Relaxed surfaces of AcSiSe3 (P21/c)

Miller indices refer to the conventional cell with roughly a = 7.1 Å, b = 8.2 Å, c = 11.9 Å, beta = 124.5°. A slab's termination, or an adsorbate's site, needn't be the most stable one. Unless it was free, the lattice is the bulk crystal's, which may come from another functional.

A (011) slab (8 Ac, 24 Se and 8 Si atoms), relaxed in r2SCAN+rVV10:
40
Lattice="6.9203 0 0 -0.2953 12.7204 0 0 0 26.7015" pbc="T T F"
Se 0.96 6.735 7.819
Se 2.696 3.602 8.423
Ac 3.015 9.026 8.51
Se 6.016 9.935 8.492
Se 2.343 12.017 8.558
Se 6.101 0.92 8.716
Si 6.46 7.816 9.186
Se 4.599 6.491 9.4
Ac 6.786 3.977 9.483
Si 4.156 0.501 9.78
Si 3.125 2.496 10.292
Ac 0.226 11.782 10.977
Si 0.416 7.864 11.324
Se 2.3 9.171 11.418
Se 1.317 2.09 11.657
Se 4.608 3.501 11.751
Se 4.17 12.213 11.809
Se 0.81 5.729 11.941
Se 5.826 8.967 12.597
Ac 3.811 6.466 12.658
Ac 3.405 1.53 14.044
Se 1.094 11.75 14.105
Se 6.405 2.267 14.76
Se 2.75 8.503 14.893
Se 2.607 4.496 14.951
Se 5.899 5.907 15.044
Se 4.62 11.546 15.283
Si 6.8 0.132 15.378
Ac 6.694 8.934 15.724
Si 4.09 5.5 16.41
Si 3.06 7.495 16.922
Ac 0.43 4.019 17.219
Se 2.616 1.505 17.301
Si 0.756 0.18 17.516
Se 1.114 7.076 17.986
Se 4.577 8.7 18.144
Se 0.904 10.782 18.21
Ac 3.905 11.691 18.191
Se 4.52 4.394 18.279
Se 6.256 1.262 18.883

A (10-2) slab (8 Ac, 24 Se and 8 Si atoms), relaxed in r2SCAN+rVV10:
40
Lattice="8.1167 0 0 0 12.1652 0 0 0 25.7392" pbc="T T F"
Se 1.505 4.884 7.899
Se 2.553 10.967 7.899
Ac 1.146 1.805 8.789
Ac 2.912 7.888 8.789
Se 5.393 6.002 8.866
Se 6.782 12.085 8.866
Se 4.119 2.648 9.119
Se 8.056 8.73 9.119
Si 5.017 0.764 9.983
Si 0.683 5.225 9.972
Si 7.158 6.846 9.983
Si 3.375 11.308 9.972
Se 7.968 3.397 11.023
Se 4.207 9.48 11.023
Se 1.724 0.097 11.286
Se 2.334 6.179 11.286
Ac 4.919 4.295 11.655
Ac 7.256 10.377 11.655
Se 5.577 0.989 12.194
Se 6.598 7.071 12.194
Se 2.54 3.116 13.545
Se 1.518 9.198 13.545
Ac 0.86 5.892 14.084
Ac 3.198 11.975 14.084
Se 6.393 4.008 14.453
Se 5.782 10.09 14.453
Se 0.149 0.707 14.717
Se 3.909 6.79 14.717
Si 3.1 3.341 15.756
Si 4.742 4.962 15.767
Si 0.959 9.423 15.756
Si 7.433 11.045 15.767
Se 3.997 1.457 16.62
Se 0.061 7.54 16.62
Se 1.335 4.185 16.873
Se 2.724 10.268 16.873
Ac 6.97 2.3 16.951
Ac 5.205 8.382 16.951
Se 5.564 5.303 17.841
Se 6.611 11.386 17.841

A (100) slab (8 Ac, 24 Se and 8 Si atoms), relaxed in r2SCAN+rVV10 with the first 16 atoms held:
40
Lattice="8.1167 0 0 0 11.8245 0 0 0 25.9957" pbc="T T F"
Si 7.314 2.276 10.913
Si 4.861 8.188 10.913
Ac 3.082 4.186 11.305
Ac 0.977 10.098 11.305
Se 6.601 0.32 11.828
Se 5.574 6.232 11.828
Se 0.077 3.762 12.364
Se 3.981 9.675 12.364
Se 4.135 2.342 13.632
Se 8.04 8.255 13.632
Se 2.542 5.785 14.168
Se 1.516 11.697 14.168
Ac 7.14 1.919 14.69
Ac 5.035 7.831 14.69
Si 3.256 3.829 15.082
Si 0.802 9.741 15.082
Se 7.909 0.152 8.041
Se 4.266 6.065 8.041
Se 1.415 3.767 8.461
Se 2.644 9.679 8.461
Si 0.708 1.775 9.272
Ac 7.149 5.717 9.272
Si 3.351 7.687 9.272
Ac 5.026 11.63 9.272
Se 5.551 3.043 9.648
Se 6.624 8.955 9.648
Se 2.455 1.036 10.598
Se 1.603 6.948 10.598
Se 6.514 5.068 15.398
Se 5.661 10.981 15.398
Se 1.492 3.062 16.348
Se 2.566 8.974 16.348
Ac 3.091 0.387 16.724
Si 4.766 4.33 16.723
Ac 0.968 6.3 16.724
Si 7.409 10.242 16.723
Se 5.473 2.338 17.535
Se 6.702 8.25 17.535
Se 0.208 0.04 17.955
Se 3.851 5.952 17.955

A (110) slab (12 Ac, 36 Se and 12 Si atoms), relaxed in r2SCAN+rVV10:
60
Lattice="10.6664 0 0 4.2983 11.0156 0 0 0 29.6839" pbc="T T F"
Se 13.946 9.136 8.028
Se 5.87 2.092 8.328
Si 7.93 3.055 8.369
Se 2.973 5.075 8.524
Si 13.143 7.226 9.008
Se 10.895 7.428 9.049
Se 9.579 1.703 9.325
Ac 11.433 10.501 9.546
Se 7.899 4.98 9.576
Ac 5.215 10.456 10.174
Ac 10.939 4.59 10.503
Se 8.473 9.68 10.632
Se 2.486 2.234 10.664
Ac 5.129 4.157 10.731
Se 5.515 7.463 11.057
Si 3.211 7.458 11.172
Se 6.507 1.448 12.033
Se 13.167 9.497 11.96
Si 4.738 0.036 12.337
Se 2.597 5.704 12.476
Se 9.527 6.679 12.595
Si 2.879 1.312 12.727
Se 9.833 2.924 13.03
Se 5.453 10.907 13.19
Se 6.551 4.811 13.642
Si 8.839 4.817 13.725
Ac 6.933 8.068 13.926
Se 9.443 10.027 14.333
Se 3.263 2.766 14.394
Ac 11.899 7.939 14.443
Ac 6.247 2.042 15.241
Se 4.216 7.215 15.29
Se 13.001 10.969 15.351
Ac 11.214 1.913 15.758
Si 9.307 5.163 15.959
Se 11.595 5.17 16.041
Se 6.325 10.089 16.494
Se 8.314 7.057 16.654
Si 4.601 8.669 16.957
Se 8.619 3.302 17.089
Se 4.882 4.277 17.208
Si 13.409 9.945 17.347
Se 4.979 0.484 17.724
Se 11.639 8.532 17.651
Si 4.269 2.523 18.512
Se 1.965 2.518 18.627
Ac 2.35 5.824 18.952
Se 4.994 7.747 19.02
Se 9.673 0.3 19.052
Ac 7.208 5.391 19.18
Ac 6.563 10.541 19.51
Se 10.247 5 20.108
Ac 11.011 10.496 20.138
Se 8.567 8.278 20.359
Se 7.251 2.553 20.635
Si 5.003 2.755 20.676
Se 4.507 4.906 21.16
Si 10.216 6.926 21.315
Se 12.276 7.889 21.356
Se 4.2 0.845 21.655

A (011) slab (12 Ac, 36 Se and 12 Si atoms), relaxed in r2SCAN+rVV10 with the first 24 atoms held:
60
Lattice="6.9203 0 0 -0.2953 12.7204 0 0 0 32.9511" pbc="T T F"
Ac 3.841 6.5 12.546
Se 5.938 8.922 12.552
Se 0.982 11.795 14.15
Ac 3.375 1.497 14.155
Se 2.727 8.603 14.705
Se 6.335 2.341 14.824
Se 2.626 4.516 14.91
Se 5.974 5.983 15.008
Si 6.703 0.206 15.451
Se 4.555 11.618 15.609
Ac 6.687 9.103 15.659
Si 4.12 5.585 16.264
Si 3.095 7.591 16.687
Se 2.661 1.557 17.342
Ac 0.528 4.072 17.292
Si 0.808 0.249 17.5
Se 1.242 7.193 17.943
Se 4.59 8.659 18.041
Se 0.881 10.834 18.127
Se 4.489 4.572 18.246
Se 6.233 1.381 18.802
Ac 3.841 11.679 18.796
Se 1.277 4.253 20.399
Ac 3.375 6.676 20.405
Se 0.993 6.706 7.754
Ac 3.045 9.016 8.414
Se 2.702 3.547 8.458
Se 6.048 9.914 8.465
Se 2.36 11.997 8.604
Se 6.094 0.872 8.768
Si 6.497 7.786 9.121
Se 4.629 6.469 9.333
Ac 6.784 3.917 9.488
Si 4.157 0.466 9.861
Si 3.13 2.471 10.349
Ac 0.229 11.756 11.006
Si 0.49 7.819 11.244
Se 2.358 9.152 11.32
Se 1.315 2.069 11.705
Se 4.617 3.493 11.781
Se 0.87 5.695 11.887
Se 4.176 12.185 11.897
Se 3.04 0.991 21.055
Se 6.345 7.481 21.064
Se 2.599 9.683 21.17
Se 5.901 11.106 21.246
Se 4.858 4.023 21.631
Si 6.726 5.356 21.707
Ac 0.067 1.419 21.945
Si 4.086 10.705 22.602
Si 3.059 12.709 23.09
Ac 0.432 9.258 23.464
Se 2.587 6.706 23.618
Si 0.719 5.39 23.83
Se 1.121 12.303 24.183
Se 4.856 1.178 24.347
Se 1.167 3.261 24.486
Ac 4.171 4.159 24.537
Se 4.513 9.628 24.493
Se 6.223 6.469 25.197
